Relaxed structures: Si/Si0.25Ge0.71875Sn0.03125 on Si0.75Ge0.25(001)

Each layer is strained to the substrate's lattice, and an alloy is one quasirandom cell.

Bulk Si0.25Ge0.71875Sn0.03125, strained in its (001) plane (23 Ge, 8 Si and 1 Sn atoms), relaxed in r2SCAN+rVV10:
32
Lattice="7.7584 0 0 0 7.7584 0 0 0 11.4355" pbc="T T T"
Ge 7.753 0.015 0.697
Ge 3.879 3.921 0.671
Ge 7.757 3.866 0.68
Sn 3.887 7.72 0.688
Ge 1.944 3.886 2.127
Ge 5.814 3.913 2.149
Ge 1.862 0 2.213
Ge 5.899 7.73 2.24
Ge 1.939 1.961 3.604
Ge 5.819 1.956 3.61
Ge 1.93 5.803 3.604
Si 5.827 5.807 3.609
Ge 0.003 1.949 5.043
Ge 3.902 5.821 5.036
Ge 7.733 5.804 5.008
Ge 3.876 1.937 5.071
Si 3.883 3.886 6.447
Ge 7.756 3.892 6.445
Ge 0.022 7.739 6.466
Si 3.858 7.75 6.466
Ge 1.951 3.908 7.845
Ge 5.809 3.904 7.851
Si 1.965 7.728 7.865
Ge 5.792 7.731 7.871
Ge 1.904 1.926 9.256
Ge 5.856 1.952 9.279
Si 1.954 5.828 9.252
Si 5.806 5.803 9.273
Ge 3.878 2.02 10.643
Si 3.876 5.737 10.584
Si 0 1.936 10.714
Ge 0.004 5.824 10.662

A superlattice of the two layers (37 Ge, 57 Si and 2 Sn atoms), relaxed in r2SCAN:
96
Lattice="7.7584 0 0 0 7.7584 0 0 0 33.3236" pbc="T T T"
Si 7.752 0.001 0.691
Si 3.885 3.888 0.69
Si 7.754 3.881 0.744
Si 3.886 7.753 0.682
Si 5.817 0.002 2.033
Si 1.952 3.886 2.042
Si 1.942 7.754 2.02
Si 5.808 3.879 2.053
Si 1.945 1.936 3.37
Si 5.814 1.937 3.384
Si 1.943 5.824 3.38
Si 5.816 5.824 3.383
Si 0.003 1.939 4.716
Si 3.876 1.937 4.723
Si 0.001 5.821 4.721
Si 3.879 5.823 4.724
Si 0.001 0.002 6.062
Si 3.878 0.001 6.062
Si 0.001 3.879 6.062
Si 3.878 3.88 6.062
Si 1.943 0 7.402
Si 5.816 0.001 7.401
Si 1.941 3.88 7.407
Si 5.818 3.879 7.405
Si 1.944 1.936 8.745
Si 5.814 1.936 8.745
Si 1.944 5.823 8.745
Si 5.815 5.823 8.745
Si 0 1.929 10.075
Si 3.879 1.938 10.097
Si 0.001 5.829 10.076
Si 3.878 5.82 10.097
Si 0.001 0 11.437
Si 3.877 0.001 11.446
Si 0.001 3.878 11.387
Si 3.878 3.879 11.44
Si 5.848 3.88 12.745
Si 1.935 0.002 12.793
Si 5.822 0 12.785
Si 1.91 3.877 12.752
Si 1.915 1.96 14.122
Si 5.842 1.959 14.105
Si 1.915 5.798 14.112
Si 5.842 5.799 14.107
Si 3.887 2.033 15.393
Si 3.881 5.725 15.389
Si 7.749 1.942 15.5
Si 7.755 5.815 15.493
Ge 3.888 3.881 16.87
Ge 7.747 3.881 16.896
Sn 3.887 7.756 16.866
Ge 7.75 7.754 16.897
Ge 1.947 3.876 18.321
Ge 1.865 0.003 18.403
Ge 5.809 3.902 18.362
Ge 5.893 7.73 18.433
Ge 5.823 1.947 19.813
Ge 1.934 1.957 19.802
Ge 1.94 5.801 19.787
Si 5.817 5.807 19.801
Ge 0.004 1.946 21.243
Ge 3.9 5.821 21.23
Ge 7.735 5.804 21.185
Ge 3.874 1.933 21.261
Si 3.882 3.884 22.632
Ge 7.756 3.896 22.633
Ge 0.023 7.733 22.653
Si 3.856 7.749 22.654
Ge 1.954 3.909 24.03
Ge 5.805 3.906 24.035
Si 1.966 7.727 24.048
Ge 5.79 7.73 24.055
Ge 1.907 1.924 25.436
Si 1.958 5.83 25.432
Ge 5.852 1.952 25.459
Si 5.802 5.804 25.454
Ge 3.878 2.015 26.83
Si 3.875 5.742 26.766
Ge 0.005 5.826 26.829
Si 0.001 1.936 26.883
Ge 7.754 0.016 28.296
Ge 0.003 3.868 28.272
Ge 3.877 3.925 28.282
Sn 3.887 7.716 28.319
Ge 1.935 3.892 29.729
Ge 5.825 3.918 29.739
Ge 1.846 7.757 29.828
Ge 5.916 7.728 29.853
Ge 1.925 1.968 31.204
Ge 5.834 1.971 31.198
Ge 1.908 5.799 31.218
Si 5.85 5.797 31.21
Ge 3.882 1.945 32.631
Ge 3.909 5.817 32.6
Ge 7.756 1.971 32.663
Ge 7.727 5.79 32.661
